Relaxed structures from a DFT study of the Σ13 (510)[001] symmetric tilt grain boundary in diamond-cubic Ge

They can include metastable forms and reference structures, such as a clean host or a free molecule. Learned potentials proposed many of the starting structures, and made any amorphous part.

One form of the boundary (Ge108), relaxed in r2SCAN:
108
Lattice="5.6767 0 0 0 14.4727 0 0 0 30.4083" pbc="T T T"
Ge 3.204 1.883 0.049
Ge 1.913 6.326 0.562
Ge 0.383 13.581 0.658
Ge 4.67 3.5 1.164
Ge 3.221 10.782 1.177
Ge 0.524 8.074 1.559
Ge 1.795 0.775 1.781
Ge 3.32 5.203 2.243
Ge 4.56 12.494 2.289
Ge 0.325 2.37 2.939
Ge 1.858 9.66 2.885
Ge 4.852 6.928 3.179
Ge 3.154 14.158 3.529
Ge 1.824 4.08 3.847
Ge 0.314 11.343 3.873
Ge 3.44 8.452 4.428
Ge 4.582 1.283 4.79
Ge 0.639 5.927 4.883
Ge 1.609 12.985 5.102
Ge 3.205 3.176 5.629
Ge 4.738 10.14 5.584
Ge 4.454 5.208 6.219
Ge 2.617 6.926 6.156
Ge 2.797 11.403 6.512
Ge 5.627 14.262 6.582
Ge 0.899 9.988 7.36
Ge 1.969 3.069 7.778
Ge 4.031 12.808 8.019
Ge 5.664 4.715 8.243
Ge 2.173 8.098 8.32
Ge 0.999 0.955 8.513
Ge 5.311 11.053 9.147
Ge 3.81 3.586 9.353
Ge 0.995 6.417 9.683
Ge 2.482 13.813 9.657
Ge 3.791 9.247 10.005
Ge 5.208 1.85 10.303
Ge 1.092 12.081 10.793
Ge 2.454 4.849 10.914
Ge 5.185 7.59 11.258
Ge 3.83 0.271 11.478
Ge 2.453 10.333 11.825
Ge 1.007 3.093 11.871
Ge 3.86 5.951 12.534
Ge 5.311 13.1 12.505
Ge 0.955 8.716 12.942
Ge 2.419 1.467 13.083
Ge 5.275 4.205 13.54
Ge 3.863 11.429 13.553
Ge 2.354 7.051 14.105
Ge 1.017 14.256 14.182
Ge 3.883 2.577 14.728
Ge 5.252 9.801 14.704
Ge 1.004 5.302 15.199
Ge 2.473 12.59 15.253
Ge 3.764 8.147 15.766
Ge 5.293 0.892 15.862
Ge 2.456 3.691 16.381
Ge 1.007 10.973 16.368
Ge 5.153 6.399 16.763
Ge 3.882 13.698 16.985
Ge 2.357 9.27 17.447
Ge 1.117 1.979 17.493
Ge 3.819 4.812 18.09
Ge 5.352 12.103 18.143
Ge 0.824 7.544 18.383
Ge 2.523 0.315 18.733
Ge 5.362 3.129 19.078
Ge 3.852 10.393 19.051
Ge 2.237 6.021 19.632
Ge 1.095 13.19 19.994
Ge 5.038 8.546 20.088
Ge 4.068 1.488 20.306
Ge 0.938 4.333 20.788
Ge 2.471 11.296 20.833
Ge 3.06 7.547 21.36
Ge 1.223 9.264 21.423
Ge 2.88 3.07 21.717
Ge 0.049 0.211 21.786
Ge 4.777 4.484 22.564
Ge 3.708 11.404 22.983
Ge 1.646 1.664 23.223
Ge 0.013 9.758 23.448
Ge 3.504 6.374 23.524
Ge 4.678 13.518 23.717
Ge 0.365 3.42 24.351
Ge 1.867 10.887 24.558
Ge 3.195 0.66 24.861
Ge 4.682 8.055 24.887
Ge 1.885 5.226 25.209
Ge 0.469 12.623 25.507
Ge 4.585 2.392 25.997
Ge 3.223 9.624 26.118
Ge 0.491 6.882 26.462
Ge 1.847 14.202 26.682
Ge 3.224 4.14 27.029
Ge 4.67 11.38 27.075
Ge 0.366 1.373 27.709
Ge 1.816 8.522 27.738
Ge 4.722 5.757 28.146
Ge 3.258 13.006 28.287
Ge 0.402 10.268 28.744
Ge 1.814 3.044 28.758
Ge 3.323 7.422 29.309
Ge 4.66 0.217 29.386
Ge 0.425 4.671 29.908
Ge 1.794 11.896 29.932
Ge 4.673 9.171 30.403

One form of the boundary (Ge108), relaxed in r2SCAN:
108
Lattice="5.6767 0 0 0 14.4727 0 0 0 30.6737" pbc="T T T"
Ge 0.154 6.318 0.019
Ge 4.595 13.497 0.005
Ge 3.004 3.546 0.51
Ge 1.667 10.666 0.697
Ge 0.301 0.701 1.162
Ge 4.385 7.93 1.205
Ge 3.235 12.347 1.646
Ge 1.594 5.234 1.67
Ge 4.443 2.412 2.087
Ge 0.159 9.522 2.374
Ge 1.837 13.969 2.754
Ge 2.949 6.851 2.953
Ge 0.096 4.101 3.209
Ge 4.55 11.306 3.472
Ge 3.214 1.242 3.823
Ge 1.457 8.444 4.206
Ge 0.927 12.465 4.478
Ge 4.28 5.572 4.592
Ge 1.385 2.674 4.661
Ge 2.593 10.596 4.869
Ge 5.14 1.318 5.505
Ge 2.687 4.216 6.013
Ge 5.621 7.146 6.031
Ge 0.625 13.889 6.476
Ge 3.944 2.531 7.212
Ge 3.226 10.544 7.23
Ge 1.212 5.507 7.455
Ge 5.068 12.278 7.838
Ge 4.206 8.321 7.873
Ge 2.406 0.736 8.078
Ge 5.485 3.762 8.676
Ge 1.282 10.991 8.759
Ge 2.703 6.627 9.08
Ge 3.896 13.726 9.392
Ge 5.578 9.222 9.744
Ge 1.156 2.037 9.778
Ge 4.043 4.907 10.287
Ge 2.54 12.091 10.525
Ge 1.298 7.594 10.877
Ge 5.381 0.442 10.959
Ge 2.602 3.21 11.417
Ge 4.083 10.387 11.418
Ge 5.493 5.958 11.981
Ge 1.112 13.234 12.098
Ge 3.968 1.57 12.616
Ge 2.679 8.724 12.556
Ge 1.187 4.294 13.143
Ge 5.441 11.513 13.148
Ge 4.098 7.064 13.676
Ge 2.556 14.347 13.721
Ge 1.228 9.834 14.207
Ge 5.383 2.681 14.289
Ge 2.649 5.431 14.81
Ge 4.009 12.654 14.783
Ge 1.082 0.976 15.342
Ge 5.523 8.154 15.356
Ge 2.673 10.927 15.847
Ge 4.01 3.807 16.034
Ge 1.292 6.543 16.542
Ge 5.376 13.772 16.499
Ge 2.441 2.126 16.983
Ge 4.082 9.239 17.007
Ge 1.233 12.061 17.424
Ge 5.518 4.95 17.71
Ge 3.84 0.504 18.091
Ge 2.728 7.622 18.289
Ge 5.58 10.372 18.546
Ge 1.127 3.167 18.809
Ge 2.463 13.231 19.16
Ge 4.22 6.028 19.543
Ge 4.75 2.008 19.815
Ge 1.397 8.901 19.929
Ge 4.291 11.798 19.998
Ge 3.083 3.876 20.206
Ge 0.537 13.155 20.842
Ge 2.99 10.256 21.35
Ge 0.056 7.327 21.367
Ge 5.052 0.584 21.813
Ge 1.733 11.942 22.549
Ge 2.451 3.929 22.567
Ge 4.465 8.966 22.792
Ge 0.608 2.195 23.174
Ge 1.471 6.152 23.21
Ge 3.27 13.736 23.415
Ge 0.192 10.711 24.013
Ge 4.394 3.482 24.095
Ge 2.974 7.846 24.416
Ge 1.781 0.747 24.729
Ge 0.099 5.251 25.08
Ge 4.521 12.436 25.114
Ge 1.633 9.566 25.624
Ge 3.136 2.381 25.862
Ge 4.379 6.879 26.214
Ge 0.295 14.03 26.296
Ge 1.593 4.085 26.755
Ge 3.075 11.263 26.753
Ge 0.184 8.514 27.318
Ge 4.565 1.239 27.435
Ge 2.998 5.749 27.893
Ge 1.709 12.903 27.953
Ge 0.236 2.96 28.485
Ge 4.49 10.179 28.48
Ge 1.579 7.409 29.013
Ge 3.12 0.125 29.058
Ge 4.449 4.638 29.544
Ge 0.294 11.792 29.626
Ge 1.668 1.819 30.12
Ge 3.028 9.042 30.147

One form of the boundary (Ge112), relaxed in r2SCAN:
112
Lattice="5.6767 0 0 0 14.4727 0 0 0 31.344" pbc="T T T"
Ge 2.659 7.44 0.291
Ge 1.224 0.221 0.36
Ge 4.106 11.975 0.799
Ge 5.489 4.639 0.894
Ge 1.28 9.193 1.311
Ge 2.663 1.842 1.525
Ge 4.056 6.318 1.953
Ge 5.5 13.595 2.042
Ge 2.67 10.897 2.443
Ge 1.179 3.469 2.619
Ge 5.503 8.053 2.897
Ge 4.065 0.715 3.261
Ge 2.622 5.157 3.603
Ge 1.311 12.547 3.704
Ge 4.175 9.783 3.984
Ge 5.505 2.312 4.432
Ge 1.194 6.904 4.536
Ge 2.697 14.135 5.072
Ge 3.953 3.993 5.325
Ge 5.523 11.417 5.271
Ge 2.67 8.627 5.438
Ge 5.325 5.799 6.101
Ge 1.226 1.274 6.348
Ge 1.356 10.187 6.695
Ge 4.205 12.924 6.712
Ge 3.949 7.482 7.088
Ge 2.536 3.22 7.247
Ge 1 5.046 7.931
Ge 0.146 8.657 8.074
Ge 2.926 11.387 8.151
Ge 0.062 14.29 8.217
Ge 2.039 7.131 8.63
Ge 3.478 2.991 9.53
Ge 4.38 9.892 9.545
Ge 1.523 12.703 9.652
Ge 5.34 4.662 9.926
Ge 4.528 0.884 10.201
Ge 3.031 8.132 10.601
Ge 0.193 11.081 11.018
Ge 1.594 3.592 11.055
Ge 3.013 13.741 11.361
Ge 4.453 6.383 11.532
Ge 0.244 1.831 12.043
Ge 1.547 9.307 12.133
Ge 4.405 12.114 12.646
Ge 2.977 4.789 12.689
Ge 1.651 0.24 13.187
Ge 0.177 7.565 13.195
Ge 4.438 3.043 13.651
Ge 3.019 10.405 13.776
Ge 1.581 5.918 14.34
Ge 0.178 13.132 14.352
Ge 3.041 1.397 14.838
Ge 4.433 8.708 14.866
Ge 0.166 4.174 15.338
Ge 1.614 11.492 15.484
Ge 3.018 7.032 15.963
Ge 4.453 14.252 16.032
Ge 1.57 2.497 16.471
Ge 0.188 9.833 16.566
Ge 4.397 5.28 16.983
Ge 3.014 12.631 17.197
Ge 1.621 8.155 17.625
Ge 0.177 0.877 17.714
Ge 3.006 3.576 18.115
Ge 4.498 11.004 18.291
Ge 0.173 6.419 18.569
Ge 1.611 13.758 18.933
Ge 3.055 9.316 19.275
Ge 4.366 1.926 19.376
Ge 1.502 4.69 19.656
Ge 0.172 12.161 20.104
Ge 4.483 7.569 20.209
Ge 2.979 0.337 20.744
Ge 0.154 3.056 20.943
Ge 1.724 10.48 20.997
Ge 3.007 5.846 21.11
Ge 0.352 8.674 21.773
Ge 4.451 13.198 22.02
Ge 1.471 1.548 22.384
Ge 4.321 4.286 22.367
Ge 1.728 6.99 22.76
Ge 3.14 11.253 22.919
Ge 4.677 9.427 23.603
Ge 5.531 5.816 23.746
Ge 2.751 3.086 23.823
Ge 5.615 0.183 23.889
Ge 3.638 7.342 24.302
Ge 1.296 4.581 25.217
Ge 2.199 11.481 25.202
Ge 4.154 1.77 25.324
Ge 0.336 9.811 25.598
Ge 1.149 13.588 25.873
Ge 2.645 6.341 26.273
Ge 5.483 3.391 26.69
Ge 4.083 10.881 26.727
Ge 2.663 0.732 27.033
Ge 1.224 8.089 27.204
Ge 5.432 12.642 27.715
Ge 4.13 5.165 27.805
Ge 1.272 2.359 28.318
Ge 2.7 9.684 28.361
Ge 5.5 6.908 28.868
Ge 4.026 14.233 28.859
Ge 1.239 11.43 29.324
Ge 2.658 4.067 29.448
Ge 5.499 1.34 30.024
Ge 4.095 8.555 30.012
Ge 1.244 5.764 30.538
Ge 2.636 13.076 30.51
Ge 5.511 10.299 31.01
Ge 4.063 2.981 31.156

One form of the boundary (Ge218), relaxed in r2SCAN:
218
Lattice="11.3533 0 0 5.6767 14.4727 0 0 0 30.8292" pbc="T T T"
Ge 2.695 4.409 -0.001
Ge 15.528 11.676 0.001
Ge 11.29 1.661 0.542
Ge 6.955 8.942 0.531
Ge 12.65 8.93 0.53
Ge 5.622 1.633 0.58
Ge 9.794 6.128 1.023
Ge 4.043 6.138 1.053
Ge 8.452 13.369 1.105
Ge 14.137 13.351 1.127
Ge 11.289 10.647 1.604
Ge 1.341 3.287 1.737
Ge 7.019 3.295 1.726
Ge 5.58 10.584 1.723
Ge 8.416 7.814 2.126
Ge 9.911 0.517 2.24
Ge 4.254 0.489 2.269
Ge 14.008 7.799 2.267
Ge 5.473 5.002 2.629
Ge 11.163 4.997 2.664
Ge 6.985 12.35 2.787
Ge 12.708 12.282 2.83
Ge 9.804 9.56 3.172
Ge 2.817 2.094 3.402
Ge 8.506 2.112 3.403
Ge 4.163 9.415 3.39
Ge 6.963 6.593 3.679
Ge 12.454 6.656 3.865
Ge 5.631 14.003 4.052
Ge 11.366 13.991 4.057
Ge 8.537 11.325 4.323
Ge 9.91 3.843 4.404
Ge 4.18 3.866 4.373
Ge 14.171 11.149 4.459
Ge 5.769 8.319 4.929
Ge 10.978 8.404 4.937
Ge 1.455 1.162 5.289
Ge 7.156 1.152 5.278
Ge 7.925 4.984 5.261
Ge 2.27 5.097 5.362
Ge 15.592 12.782 5.711
Ge 9.908 12.879 5.687
Ge 7.263 9.968 5.814
Ge 6.064 3.322 5.935
Ge 12.628 9.917 5.875
Ge 11.787 3.355 5.976
Ge 9.092 8.523 6.67
Ge 3.315 6.382 7.115
Ge 5.677 7.174 7.139
Ge 5.677 11.349 7.139
Ge 11.353 11.538 7.139
Ge 8.49 14.377 7.137
Ge 14.217 14.377 7.14
Ge 8.039 6.382 7.163
Ge 13.614 8.523 7.607
Ge 5.29 3.322 8.342
Ge 10.92 3.355 8.301
Ge 10.078 9.917 8.402
Ge 4.09 9.968 8.463
Ge 7.115 12.782 8.566
Ge 12.798 12.879 8.59
Ge 9.083 5.097 8.916
Ge 4.197 1.152 8.999
Ge 9.898 1.162 8.988
Ge 3.429 4.984 9.016
Ge 5.585 8.319 9.349
Ge 11.728 8.404 9.34
Ge 8.536 11.149 9.819
Ge 12.796 3.843 9.874
Ge 7.173 3.866 9.904
Ge 14.17 11.325 9.954
Ge 5.723 14.003 10.225
Ge 11.341 13.991 10.22
Ge 10.253 6.656 10.412
Ge 4.39 6.593 10.598
Ge 2.847 2.112 10.874
Ge 8.536 2.094 10.875
Ge 7.19 9.415 10.887
Ge 12.903 9.56 11.105
Ge 9.999 12.282 11.447
Ge 15.721 12.35 11.491
Ge 5.88 5.002 11.649
Ge 11.544 4.997 11.613
Ge 1.442 0.517 12.037
Ge 7.1 0.489 12.008
Ge 8.698 7.799 12.01
Ge 14.291 7.814 12.151
Ge 10.012 3.287 12.54
Ge 4.335 3.295 12.551
Ge 5.774 10.584 12.554
Ge 11.418 10.647 12.673
Ge 8.57 13.351 13.15
Ge 7.31 6.138 13.224
Ge 14.254 13.369 13.172
Ge 12.912 6.128 13.255
Ge 5.731 1.633 13.697
Ge 11.416 1.661 13.735
Ge 4.398 8.942 13.746
Ge 10.057 8.93 13.747
Ge 2.956 4.426 14.284
Ge 8.658 4.409 14.278
Ge 7.179 11.676 14.276
Ge 12.858 11.72 14.341
Ge 4.297 0 14.846
Ge 9.979 0 14.846
Ge 5.803 7.24 14.823
Ge 11.48 7.233 14.869
Ge 1.502 2.797 15.416
Ge 7.182 2.753 15.351
Ge 8.632 10.047 15.408
Ge 14.335 10.063 15.413
Ge 4.38 5.542 15.945
Ge 10.075 5.531 15.946
Ge 5.74 12.812 15.957
Ge 11.408 12.84 15.994
Ge 7.236 8.345 16.437
Ge 2.893 1.122 16.542
Ge 8.578 1.103 16.52
Ge 12.987 8.335 16.467
Ge 5.741 3.826 17.018
Ge 11.45 3.889 17.137
Ge 10.011 11.177 17.14
Ge 15.689 11.186 17.151
Ge 8.614 6.659 17.541
Ge 3.022 6.673 17.682
Ge 7.119 13.956 17.655
Ge 12.776 13.983 17.683
Ge 11.557 9.471 18.043
Ge 5.867 9.475 18.078
Ge 10.045 2.123 18.201
Ge 4.322 2.191 18.245
Ge 7.226 4.913 18.587
Ge 12.867 5.058 18.804
Ge 8.524 12.361 18.818
Ge 14.213 12.379 18.817
Ge 10.067 7.879 19.093
Ge 4.576 7.817 19.279
Ge 5.664 0.482 19.471
Ge 11.399 0.47 19.467
Ge 8.493 3.147 19.738
Ge 7.12 10.63 19.818
Ge 12.85 10.607 19.787
Ge 2.859 3.324 19.873
Ge 11.261 6.153 20.343
Ge 6.052 6.069 20.351
Ge 9.105 9.489 20.676
Ge 9.874 13.321 20.693
Ge 15.575 13.31 20.704
Ge 14.76 9.375 20.776
Ge 7.122 1.594 21.101
Ge 1.438 1.691 21.126
Ge 9.767 4.505 21.228
Ge 4.401 4.556 21.29
Ge 10.966 11.15 21.35
Ge 5.243 11.118 21.391
Ge 7.938 5.95 22.085
Ge 13.715 8.091 22.529
Ge 2.813 0.096 22.555
Ge 8.54 0.096 22.551
Ge 5.677 2.935 22.553
Ge 11.353 3.123 22.553
Ge 11.353 7.299 22.553
Ge 8.991 8.091 22.577
Ge 3.416 5.95 23.021
Ge 6.11 11.118 23.716
Ge 6.952 4.556 23.817
Ge 11.74 11.15 23.757
Ge 12.94 4.505 23.878
Ge 4.232 1.594 24.005
Ge 9.915 1.691 23.98
Ge 7.947 9.375 24.33
Ge 13.601 9.489 24.43
Ge 7.132 13.31 24.402
Ge 12.833 13.321 24.414
Ge 5.302 6.069 24.755
Ge 11.445 6.153 24.763
Ge 8.494 3.324 25.233
Ge 4.234 10.63 25.288
Ge 9.857 10.607 25.319
Ge 2.86 3.147 25.368
Ge 5.689 0.482 25.635
Ge 11.307 0.47 25.639
Ge 6.777 7.817 25.827
Ge 12.64 7.879 26.013
Ge 9.84 5.058 26.302
Ge 8.494 12.379 26.29
Ge 14.183 12.361 26.288
Ge 4.127 4.913 26.52
Ge 1.309 2.123 26.905
Ge 7.031 2.191 26.861
Ge 5.486 9.475 27.028
Ge 11.15 9.471 27.063
Ge 8.332 6.673 27.424
Ge 9.93 13.983 27.423
Ge 15.588 13.956 27.452
Ge 2.739 6.659 27.565
Ge 11.256 3.889 27.969
Ge 7.018 11.186 27.955
Ge 12.695 11.177 27.966
Ge 5.612 3.826 28.088
Ge 2.776 1.103 28.587
Ge 8.46 1.122 28.564
Ge 9.72 8.335 28.639
Ge 4.118 8.345 28.669
Ge 5.614 12.812 29.149
Ge 11.299 12.84 29.112
Ge 6.973 5.542 29.162
Ge 12.632 5.531 29.161
Ge 9.851 2.797 29.69
Ge 14.074 10.047 29.699
Ge 8.372 10.063 29.693
Ge 4.172 2.753 29.755
Ge 11.227 7.233 30.238
Ge 1.374 0 30.26
Ge 7.057 0 30.26
Ge 5.55 7.24 30.283
Ge 8.398 4.426 30.822
Ge 9.848 11.72 30.766

The cleaved cell (Ge108), relaxed in r2SCAN with forces of up to 0.11 eV/Å left:
108
Lattice="5.6767 0 0 0 14.4727 0 0 0 43.4083" pbc="T T F"
Ge 4.52 12.799 6.744
Ge 1.431 2.518 7.044
Ge 5.641 4.555 7.297
Ge 1.808 8.819 7.298
Ge 0.652 0.178 7.528
Ge 5.569 10.711 7.994
Ge 3.58 3.454 8.064
Ge 1.009 6.577 8.472
Ge 2.693 13.5 8.48
Ge 3.705 9.328 8.999
Ge 5.312 1.967 9.142
Ge 2.401 4.872 9.707
Ge 1.135 11.97 9.733
Ge 5.114 7.61 10.126
Ge 3.83 0.248 10.296
Ge 1.024 3.148 10.822
Ge 2.516 10.357 10.887
Ge 3.841 5.938 11.378
Ge 5.362 13.128 11.364
Ge 0.946 8.703 11.839
Ge 2.459 1.47 11.949
Ge 5.25 4.227 12.452
Ge 3.906 11.494 12.534
Ge 2.346 7.036 12.985
Ge 1.046 14.264 13.077
Ge 3.897 2.573 13.634
Ge 5.285 9.817 13.623
Ge 1.002 5.307 14.106
Ge 2.504 12.632 14.202
Ge 3.766 8.152 14.645
Ge 5.329 0.905 14.771
Ge 2.464 3.696 15.282
Ge 1.038 10.984 15.288
Ge 5.166 6.423 15.667
Ge 3.909 13.731 15.923
Ge 1.137 1.993 16.417
Ge 2.388 9.278 16.352
Ge 3.832 4.827 16.988
Ge 5.381 12.119 17.058
Ge 0.841 7.562 17.289
Ge 2.553 0.345 17.667
Ge 5.378 3.152 17.99
Ge 3.88 10.406 17.957
Ge 2.258 6.039 18.535
Ge 1.123 13.208 18.91
Ge 5.064 8.564 19.001
Ge 4.091 1.516 19.237
Ge 0.954 4.358 19.699
Ge 2.502 11.316 19.74
Ge 3.083 7.564 20.265
Ge 1.251 9.285 20.33
Ge 2.899 3.102 20.636
Ge 0.083 0.231 20.703
Ge 4.796 4.515 21.478
Ge 3.741 11.43 21.889
Ge 1.669 1.691 22.141
Ge 3.522 6.404 22.437
Ge 0.046 9.79 22.355
Ge 4.712 13.543 22.637
Ge 0.38 3.446 23.263
Ge 1.902 10.916 23.468
Ge 3.223 0.686 23.771
Ge 4.702 8.094 23.789
Ge 1.895 5.253 24.113
Ge 0.505 12.645 24.43
Ge 4.603 2.419 24.914
Ge 3.25 9.655 25.038
Ge 0.505 6.923 25.359
Ge 1.887 14.229 25.599
Ge 3.224 4.164 25.932
Ge 4.714 11.397 26.002
Ge 0.398 1.398 26.618
Ge 1.833 8.554 26.652
Ge 4.71 5.803 27.019
Ge 3.313 13.034 27.199
Ge 1.823 3.077 27.682
Ge 0.431 10.285 27.695
Ge 3.322 7.447 28.231
Ge 4.721 0.239 28.309
Ge 0.388 4.729 28.771
Ge 1.864 11.922 28.844
Ge 3.247 1.899 29.362
Ge 4.685 9.172 29.352
Ge 1.85 6.365 29.858
Ge 0.483 13.613 29.981
Ge 4.662 3.575 30.448
Ge 3.278 10.82 30.524
Ge 0.504 8.081 30.963
Ge 1.904 0.795 31.142
Ge 3.211 5.241 31.535
Ge 4.705 12.501 31.609
Ge 0.379 2.456 32.151
Ge 1.84 9.743 32.21
Ge 4.703 6.912 32.5
Ge 3.368 14.136 32.846
Ge 1.77 4.183 33.284
Ge 0.381 11.403 33.328
Ge 3.316 8.464 33.737
Ge 4.82 1.373 34.002
Ge 0.126 5.741 34.353
Ge 1.811 13.132 34.532
Ge 2.839 2.601 35.001
Ge 4.845 10.028 35.016
Ge 3.516 5.01 35.41
Ge 1.878 7.234 35.361
Ge 2.649 11.006 35.605
Ge 0.901 0.782 35.777
Ge 1.056 9.346 36.664

The cleaved cell (Ge108, net moment 1 μB), relaxed in r2SCAN with forces of up to 0.13 eV/Å left:
108
Lattice="5.6767 0 0 0 14.4727 0 0 0 43.4083" pbc="T T F"
Ge 4.69 5.94 7.035
Ge 0.761 0.267 7.08
Ge 1.932 8.652 7.226
Ge 4.859 12.766 7.627
Ge 5.641 10.453 8.008
Ge 4.338 3.872 8.165
Ge 0.951 6.614 8.523
Ge 2.573 13.577 8.508
Ge 5.423 1.752 8.936
Ge 3.674 9.225 9.023
Ge 2.461 4.864 9.544
Ge 1.097 12.003 9.721
Ge 3.844 0.364 10.235
Ge 5.138 7.611 10.233
Ge 1.055 3.091 10.618
Ge 2.455 10.328 10.855
Ge 3.804 5.903 11.342
Ge 5.306 13.179 11.337
Ge 2.444 1.484 11.901
Ge 0.941 8.705 11.899
Ge 5.287 4.194 12.311
Ge 3.872 11.514 12.471
Ge 2.341 7.007 12.973
Ge 1.037 14.281 13.027
Ge 3.913 2.578 13.555
Ge 5.245 9.844 13.61
Ge 0.985 5.268 14.037
Ge 2.481 12.639 14.157
Ge 3.762 8.144 14.616
Ge 5.313 0.903 14.715
Ge 2.471 3.683 15.215
Ge 1.017 11 15.259
Ge 5.156 6.396 15.611
Ge 3.9 13.728 15.874
Ge 2.361 9.27 16.305
Ge 1.135 1.984 16.356
Ge 3.817 4.816 16.939
Ge 5.36 12.117 17.028
Ge 0.829 7.544 17.235
Ge 2.535 0.331 17.616
Ge 5.37 3.139 17.931
Ge 3.86 10.393 17.91
Ge 2.245 6.025 18.486
Ge 5.041 8.544 18.944
Ge 1.109 13.196 18.87
Ge 4.082 1.502 19.181
Ge 0.94 4.345 19.646
Ge 2.481 11.294 19.697
Ge 3.067 7.548 20.217
Ge 1.227 9.262 20.279
Ge 2.884 3.084 20.579
Ge 0.062 0.21 20.659
Ge 4.78 4.498 21.428
Ge 3.722 11.404 21.846
Ge 1.655 1.673 22.085
Ge 0.027 9.762 22.309
Ge 3.5 6.385 22.388
Ge 4.691 13.516 22.594
Ge 0.366 3.425 23.21
Ge 1.885 10.886 23.428
Ge 3.199 0.662 23.718
Ge 4.684 8.071 23.748
Ge 1.877 5.237 24.072
Ge 0.477 12.605 24.39
Ge 4.585 2.401 24.857
Ge 3.224 9.62 24.999
Ge 0.477 6.895 25.324
Ge 1.86 14.207 25.542
Ge 3.216 4.145 25.884
Ge 4.69 11.357 25.981
Ge 0.375 1.378 26.56
Ge 1.812 8.52 26.622
Ge 4.692 5.781 27.009
Ge 3.27 13.003 27.138
Ge 1.812 3.063 27.624
Ge 0.399 10.227 27.68
Ge 4.673 0.227 28.233
Ge 3.278 7.413 28.215
Ge 0.406 4.708 28.742
Ge 1.828 11.902 28.793
Ge 3.223 1.891 29.307
Ge 4.667 9.102 29.363
Ge 1.844 6.345 29.904
Ge 0.409 13.581 29.895
Ge 4.676 3.553 30.405
Ge 3.22 10.758 30.453
Ge 1.818 0.789 31.039
Ge 0.423 8.001 31.055
Ge 3.285 5.211 31.524
Ge 4.626 12.463 31.523
Ge 0.385 2.473 32.125
Ge 1.833 9.7 32.172
Ge 4.691 6.838 32.742
Ge 3.214 14.081 32.714
Ge 1.856 4.171 33.227
Ge 0.357 11.403 33.23
Ge 4.647 1.311 33.82
Ge 3.261 8.527 33.837
Ge 0.387 5.702 34.481
Ge 1.837 12.959 34.467
Ge 3.334 3.089 34.934
Ge 4.562 10.321 34.95
Ge 0.316 0.175 35.62
Ge 1.942 7.381 35.666
Ge 1.071 2.469 35.828
Ge 1.16 9.679 35.822
Ge 5.068 4.328 36.373
Ge 2.811 11.555 36.357

The cleaved cell (Ge52), relaxed in r2SCAN:
52
Lattice="5.6767 0 0 0 14.4727 0 0 0 27.4727" pbc="T T F"
Ge 4.976 8.613 7.061
Ge 2.783 4.43 7.22
Ge 1.693 11.436 7.261
Ge 3.104 6.814 7.718
Ge 1.316 13.822 7.841
Ge 5.309 1.327 7.886
Ge 0.485 3.637 8.282
Ge 3.943 10.64 8.31
Ge 1.165 7.975 8.797
Ge 3.126 0.626 8.982
Ge 4.247 4.902 9.377
Ge 5.665 12.136 9.441
Ge 1.545 2.181 10.098
Ge 2.659 9.477 10.093
Ge 5.618 6.683 10.504
Ge 4.319 13.819 10.68
Ge 2.889 3.914 11.202
Ge 1.324 11.111 11.241
Ge 4.168 8.309 11.675
Ge 0.066 1.045 11.755
Ge 1.393 5.581 12.214
Ge 2.792 12.756 12.311
Ge 4.306 2.748 12.834
Ge 5.563 9.975 12.85
Ge 2.802 7.207 13.404
Ge 1.438 14.435 13.473
Ge 0.023 4.457 13.921
Ge 4.192 11.658 13.986
Ge 2.887 1.636 14.516
Ge 1.346 8.863 14.492
Ge 4.266 6.093 15.086
Ge 5.63 13.313 15.128
Ge 1.472 3.327 15.56
Ge 2.74 10.534 15.601
Ge 4.253 0.556 16.248
Ge 5.651 7.79 16.227
Ge 2.869 4.943 16.758
Ge 1.344 12.156 16.797
Ge 0.057 2.281 17.279
Ge 4.164 9.491 17.301
Ge 1.458 6.608 17.856
Ge 2.76 13.841 17.872
Ge 4.255 3.822 18.505
Ge 5.636 11.036 18.54
Ge 1.53 1.189 18.993
Ge 2.677 8.415 19.014
Ge 0.029 5.564 19.583
Ge 4.171 12.786 19.619
Ge 4.958 0.597 19.877
Ge 4.918 7.841 19.905
Ge 3.272 2.418 20.369
Ge 0.944 9.65 20.412
